Relaxed structures: P-3m1 Sc2C(01-11) on Pnma PtGe(001)

6 cells of Sc2C(01-11) on 6 of PtGe(001), with [2-1-10] along [1-10]; the film is strained by +3.1% and −1.5% in the plane and −0.1% along its normal. The learned potential PET-MAD placed the film on the substrate, for up to three pairs of terminations. DFT then relaxed up to 6 Å on each side of the interface, with the rest of the substrate held and the rest of the film rigid, and the same atoms of each slab alone.

The interface (30 C, 48 Ge, 48 Pt and 60 Sc atoms), relaxed in r2SCAN+rVV10:
186
Lattice="3.7128 5.7568 0 -14.8513 11.5136 0 0 0 36" pbc="T T F"
Ge -2.784 4.033 6.51
Ge 0.929 4.033 6.51
Ge -10.21 9.79 6.51
Ge -6.497 9.79 6.51
Ge -2.784 9.79 6.51
Ge -10.21 15.547 6.51
Pt -4.644 5.697 7.249
Pt -0.931 5.697 7.249
Pt 2.782 5.697 7.249
Pt -12.07 11.454 7.249
Pt -8.357 11.454 7.249
Pt -4.644 11.454 7.249
Pt -0.934 2.88 7.762
Pt -8.36 8.637 7.762
Pt -4.647 8.637 7.762
Pt -0.934 8.637 7.762
Pt -12.072 14.393 7.762
Pt -8.36 14.393 7.762
Ge -6.498 6.912 8.357
Ge -2.785 6.912 8.357
Ge 0.927 6.912 8.357
Ge -13.924 12.669 8.357
Ge -10.211 12.669 8.357
Ge -6.498 12.669 8.357
Ge -4.641 4.653 9.52
Ge -0.929 4.653 9.52
Ge 2.784 4.653 9.52
Ge -12.067 10.41 9.52
Ge -8.354 10.41 9.52
Ge -4.641 10.41 9.52
Pt -2.788 2.902 10.161
Pt 0.925 2.902 10.161
Pt -10.213 8.659 10.161
Pt -6.501 8.659 10.161
Pt -2.788 8.659 10.161
Pt -10.213 14.416 10.161
Pt -6.498 5.784 10.817
Pt -2.785 5.784 10.817
Pt 0.927 5.784 10.817
Pt -13.924 11.541 10.817
Pt -10.211 11.541 10.817
Pt -6.498 11.541 10.817
Ge -0.928 1.809 11.466
Ge -8.354 7.565 11.466
Ge -4.641 7.566 11.466
Ge -0.928 7.565 11.466
Ge -12.067 13.322 11.466
Ge -8.354 13.322 11.466
Ge -2.81 3.952 12.541
Ge 0.894 3.974 12.548
Ge -2.759 9.727 12.51
Ge -10.201 9.777 12.545
Ge -6.454 9.756 12.523
Ge -10.211 15.502 12.546
Pt -0.968 5.715 13.178
Pt -4.658 5.754 13.185
Pt 2.808 5.783 13.207
Pt -12.059 11.557 13.195
Pt -8.283 11.626 13.241
Pt -4.625 11.553 13.168
Pt -0.956 8.585 13.819
Pt -4.578 8.654 13.798
Pt -8.331 8.774 13.814
Pt -0.967 2.841 13.866
Pt -12.103 14.44 13.857
Pt -8.338 14.479 13.864
Ge 0.873 6.728 14.494
Ge -6.483 6.918 14.479
Ge -10.209 12.661 14.502
Ge -2.813 6.643 14.624
Ge -13.903 12.562 14.606
Ge -6.394 12.671 14.589
Ge -4.513 10.483 15.546
Ge -4.771 4.59 15.589
Ge 2.748 4.699 15.638
Ge -8.244 10.625 15.64
Ge -1.052 4.446 15.72
Ge -11.993 10.448 15.686
Pt -6.406 8.932 15.95
Pt -10.223 14.527 16.139
Pt -3.05 2.674 16.221
Pt -2.814 8.538 16.168
Pt -10.11 8.762 16.206
Pt 0.881 2.833 16.315
Pt 0.779 5.653 16.993
Pt -6.533 5.778 16.966
Pt -10.136 11.624 16.987
Pt -2.942 5.297 17.123
Pt -13.843 11.49 17.091
Pt -6.066 11.705 17.152
Ge -1.131 1.715 17.441
Ge -4.898 7.634 17.393
Ge -8.03 7.972 17.385
Ge -8.346 13.452 17.395
Ge -1.203 7.119 17.481
Ge -11.947 13.343 17.452
Sc -1.532 9.691 18.634
Sc 2.614 4.545 18.686
Sc -8.186 10.956 18.791
Sc -10.088 8.181 19.144
C -3.165 4.554 19.214
C -7.848 8.711 19.248
Sc 0.715 1.746 19.263
Sc -5.587 9.543 19.349
C -13.85 10.98 19.266
C -6.03 11.707 19.334
Sc -0.974 4.966 19.434
Sc -3.469 6.803 19.371
C -1.332 7.472 19.415
C -11.973 13.816 19.363
Sc 0.845 7.86 19.464
Sc -11.636 11.453 19.506
Sc -9.803 14.421 19.46
Sc -7.405 6.486 19.585
Sc -3.388 4.423 21.394
Sc -7.886 8.975 21.446
Sc -14.004 11.006 21.447
Sc -6.077 11.825 21.478
Sc -12.115 13.918 21.522
Sc -1.482 7.332 21.554
C -5.685 9.608 21.727
C -1.207 5.033 21.758
C -7.545 6.745 21.8
C 0.681 7.89 21.767
C -11.804 11.655 21.791
C -9.937 14.516 21.761
Sc -0.899 2.743 22.08
Sc 0.966 5.585 22.065
Sc -5.327 7.417 22.094
Sc -11.465 9.392 22.072
Sc -3.458 10.27 22.06
Sc -9.608 12.252 22.074
Sc -1.498 5.056 24.015
Sc -7.686 6.975 24.015
Sc 0.358 7.935 24.015
Sc -5.83 9.854 24.015
Sc -12.018 11.773 24.015
Sc -10.161 14.651 24.015
C -1.145 2.804 24.312
C 0.711 5.682 24.312
C -5.477 7.601 24.312
C -11.665 9.52 24.312
C -3.62 10.479 24.312
C -9.808 12.398 24.312
Sc 1.054 3.424 24.616
Sc -5.134 5.343 24.616
Sc 2.911 6.302 24.616
Sc -3.277 8.221 24.616
Sc -9.465 10.14 24.616
Sc -7.609 13.019 24.616
Sc -1.335 2.925 26.578
Sc 0.521 5.803 26.578
Sc -5.667 7.722 26.578
Sc -11.855 9.641 26.578
Sc -3.81 10.601 26.578
Sc -9.998 12.52 26.578
C 0.866 3.551 26.851
C -5.322 5.471 26.851
C 2.722 6.43 26.851
C -3.466 8.349 26.851
C -9.654 10.268 26.851
C -7.797 13.146 26.851
Sc -3.103 6.077 27.075
Sc -9.291 7.996 27.075
Sc -1.247 8.956 27.075
Sc -7.435 10.874 27.075
Sc -13.623 12.793 27.075
Sc -11.767 15.672 27.075
Sc 0.772 3.61 29.077
Sc -5.416 5.529 29.077
Sc 2.628 6.488 29.077
Sc -3.56 8.407 29.077
Sc -9.748 10.326 29.077
Sc -7.891 13.204 29.077
C -3.192 6.135 29.293
C -9.38 8.055 29.293
C -1.335 9.014 29.293
C -7.523 10.933 29.293
C -13.711 12.852 29.293
C -11.855 15.73 29.293
Sc -2.969 3.954 29.554
Sc -1.113 6.833 29.554
Sc -7.301 8.752 29.554
Sc -13.489 10.67 29.554
Sc -5.445 11.63 29.554
Sc -11.633 13.549 29.554

The strained slab of P-3m1 Sc2C(01-11) alone (30 C and 60 Sc atoms), relaxed in r2SCAN+rVV10:
90
Lattice="3.7128 5.7568 0 -14.8513 11.5136 0 0 0 24" pbc="T T F"
Sc 0.735 1.61 6.766
Sc 2.592 4.488 6.766
Sc -3.596 6.407 6.765
Sc -9.785 8.326 6.767
Sc -1.74 9.286 6.766
Sc -7.928 11.204 6.765
C -3.367 4.224 7.022
C -1.511 7.102 7.023
C -7.699 9.021 7.023
C -13.887 10.94 7.023
C -5.843 11.899 7.023
C -12.031 13.818 7.023
Sc -1.124 4.817 7.233
Sc -7.313 6.736 7.233
Sc 0.732 7.695 7.233
Sc -5.456 9.614 7.233
Sc -11.644 11.533 7.233
Sc -9.788 14.412 7.233
Sc -3.463 4.285 9.23
Sc -1.607 7.163 9.23
Sc -7.794 9.082 9.231
Sc -13.983 11.001 9.231
Sc -5.938 11.961 9.231
Sc -12.126 13.88 9.23
C -1.267 4.908 9.457
C -7.455 6.827 9.457
C 0.589 7.786 9.457
C -5.599 9.705 9.457
C -11.787 11.624 9.457
C -9.93 14.503 9.457
Sc -0.908 2.64 9.748
Sc 0.949 5.519 9.748
Sc -5.24 7.438 9.748
Sc -11.428 9.357 9.748
Sc -3.383 10.316 9.748
Sc -9.571 12.235 9.748
Sc -1.448 5.021 11.707
Sc -7.636 6.94 11.707
Sc 0.409 7.899 11.707
Sc -5.779 9.818 11.707
Sc -11.968 11.737 11.707
Sc -10.111 14.616 11.707
C -1.095 2.768 12.004
C 0.762 5.647 12.004
C -5.426 7.566 12.004
C -11.614 9.485 12.004
C -3.57 10.444 12.004
C -9.758 12.363 12.004
Sc 1.104 3.389 12.307
Sc -5.084 5.308 12.307
Sc 2.961 6.267 12.307
Sc -3.227 8.186 12.307
Sc -9.415 10.105 12.307
Sc -7.559 12.983 12.307
Sc -1.285 2.89 14.27
Sc 0.572 5.768 14.27
Sc -5.616 7.687 14.27
Sc -11.804 9.606 14.27
Sc -3.76 10.566 14.27
Sc -9.948 12.484 14.27
C 0.916 3.516 14.543
C -5.272 5.435 14.543
C 2.773 6.395 14.543
C -3.415 8.314 14.543
C -9.603 10.232 14.543
C -7.747 13.111 14.543
Sc -3.053 6.042 14.767
Sc -9.241 7.961 14.767
Sc -1.197 8.92 14.767
Sc -7.385 10.839 14.767
Sc -13.573 12.758 14.767
Sc -11.716 15.636 14.767
Sc 0.822 3.575 16.769
Sc -5.366 5.493 16.769
Sc 2.679 6.453 16.769
Sc -3.509 8.372 16.769
Sc -9.697 10.291 16.769
Sc -7.841 13.169 16.769
C -3.141 6.1 16.984
C -9.329 8.019 16.984
C -1.285 8.979 16.984
C -7.473 10.898 16.984
C -13.661 12.816 16.984
C -11.805 15.695 16.984
Sc -2.919 3.919 17.246
Sc -1.063 6.797 17.246
Sc -7.251 8.716 17.246
Sc -13.439 10.635 17.246
Sc -5.394 11.595 17.246
Sc -11.582 13.514 17.246
